Relaxed structures from a DFT study of the aqueous cleavage of the Si-N bond of Si(NH2)F2-NH2 (a cluster model of silicon nitride) by HF2⁻; 3 further explicit waters

They can include metastable forms and fragments. Learned potentials proposed many of the starting structures.

The reactants' complex (4 F, 11 H, 2 N, 3 O and 1 Si atoms, charge -1, singlet), relaxed in B3LYP-D4 in a continuum of water:
21
pbc="F F F"
N 0.69 -2.183 -1.122
Si 1.392 -1.741 0.355
F 2.239 -2.901 1.097
F 2.559 -0.696 -0.044
N 0.256 -1.203 1.455
F -1.652 0.839 0.629
F -3.632 0.67 1.864
O -0.981 0.124 -1.875
O 0.395 2.501 0.939
O 1.074 2.06 -1.773
H 1.288 -2.299 -1.94
H -0.043 -2.893 -1.118
H -0.452 -0.506 1.199
H 0.434 -1.227 2.457
H -2.77 0.743 1.325
H -0.44 -0.676 -1.696
H -1.315 0.383 -0.984
H 0.056 3.392 1.114
H -0.409 1.928 0.874
H 0.933 2.304 -0.832
H 0.378 1.382 -1.925

The products' complex (4 F, 11 H, 2 N, 3 O and 1 Si atoms, charge -1, singlet), relaxed in B3LYP-D4 in a continuum of water:
21
pbc="F F F"
N -0.555 -0.699 0.962
Si 0.644 0.45 2.014
F 1.617 1.431 2.995
F -0.459 1.731 1.715
N -0.271 -1.782 -2.39
F 1.651 -0.91 2.258
F -0.286 -0.008 3.374
O 1.496 0.867 0.548
O 0.398 0.892 -1.95
O -1.734 2.183 -0.728
H -0.077 -1.548 0.649
H -0.905 -0.228 0.123
H -1.378 2.112 0.178
H -1.371 -0.997 1.503
H 2.356 0.428 0.5
H -1.04 1.734 -1.268
H 0.157 -0.062 -2.124
H -1.245 -1.977 -2.144
H 0.303 -2.388 -1.798
H -0.142 -2.108 -3.351
H 0.843 0.879 -1.065

An intermediate (4 F, 11 H, 2 N, 3 O and 1 Si atoms, charge -1, singlet), relaxed in B3LYP-D4 in a continuum of water:
21
pbc="F F F"
N 0.887 -1.481 0.795
Si 1.046 0.01 1.612
F 0.619 0.273 3.174
F 2.637 -0.302 2.053
N -0.769 0.491 1.126
F 1.508 1.399 0.856
F -1.139 0.652 -1.63
O 1.132 -0.661 -2.079
O 0.126 2.943 -1.274
O -2.423 -1.626 -1.342
H 1.585 -2.208 0.932
H -0.015 -1.872 0.535
H -1.019 1.414 1.496
H -1.462 -0.163 1.503
H -0.92 0.537 0.094
H 0.289 -0.149 -2.002
H 1.243 -1.01 -1.172
H -0.381 2.114 -1.462
H 0.719 2.679 -0.552
H -1.944 -0.767 -1.475
H -1.72 -2.274 -1.188

An intermediate (4 F, 11 H, 2 N, 3 O and 1 Si atoms, charge -1, singlet), relaxed in B3LYP-D4 in a continuum of water:
21
pbc="F F F"
N 0.782 -0.621 1.312
Si 1.946 -0.071 -0.123
F 3.145 0.236 1.022
F 2.415 -1.691 -0.286
N 0.553 -0.408 -1.407
F 1.314 1.513 0.05
F 2.944 0.422 -1.39
O -1.561 -1.358 0.069
O -1.164 2.465 0.93
O -3.047 0.706 -0.061
H 1.223 -1.358 1.869
H 0.581 0.151 1.953
H 0.88 -1.049 -2.134
H -0.313 -0.836 -0.977
H -1.956 -2.233 -0.05
H -0.306 2.127 0.613
H -0.144 -0.996 0.974
H -1.834 1.845 0.552
H 0.264 0.452 -1.88
H -2.497 -0.171 -0.04
H -3.226 0.876 -0.998

An intermediate (4 F, 11 H, 2 N, 3 O and 1 Si atoms, charge -1, singlet), relaxed in B3LYP-D4 in a continuum of water:
21
pbc="F F F"
N 1.524 -0.227 0.261
Si 0.077 -0.812 1.112
F 0.138 0.582 2.128
F 0.064 -2.205 0.09
N -1.548 -0.433 0.651
F 0.403 -1.768 2.406
F 3.606 -1.033 1.312
O -1.11 1.18 -1.604
O -0.207 -1.355 -2.657
O -0.157 2.945 0.503
H 1.622 0.79 0.265
H 1.593 -0.542 -0.708
H -2.128 -1.181 0.277
H -0.067 2.238 1.167
H -1.368 0.62 -0.819
H -0.501 -0.446 -2.438
H 2.695 -0.69 0.865
H -0.132 -1.787 -1.786
H -2.092 0.173 1.263
H -1.947 1.478 -1.993
H -0.464 2.472 -0.297

An intermediate (4 F, 11 H, 2 N, 3 O and 1 Si atoms, charge -1, singlet), relaxed in B3LYP-D4 in a continuum of water:
21
pbc="F F F"
N 0.74 -0.8 1.206
Si 1.929 -0.112 0.01
F 3.226 -0.054 1.115
F 2.338 -1.685 -0.518
N 0.52 -0.077 -1.38
F 1.441 1.5 0.413
F 2.954 0.543 -1.201
O -1.642 -1.66 0.359
O -1.088 2.593 0.598
O -2.828 0.647 -0.384
H 1.129 -1.627 1.663
H 0.538 -0.138 1.958
H 0.252 -1.024 -1.662
H -0.335 0.389 -1.065
H -2.073 -2.066 1.126
H -0.195 2.201 0.537
H -0.72 -1.337 0.7
H -1.688 1.906 0.227
H 0.835 0.408 -2.224
H -2.431 -0.23 -0.128
H -2.901 0.621 -1.349
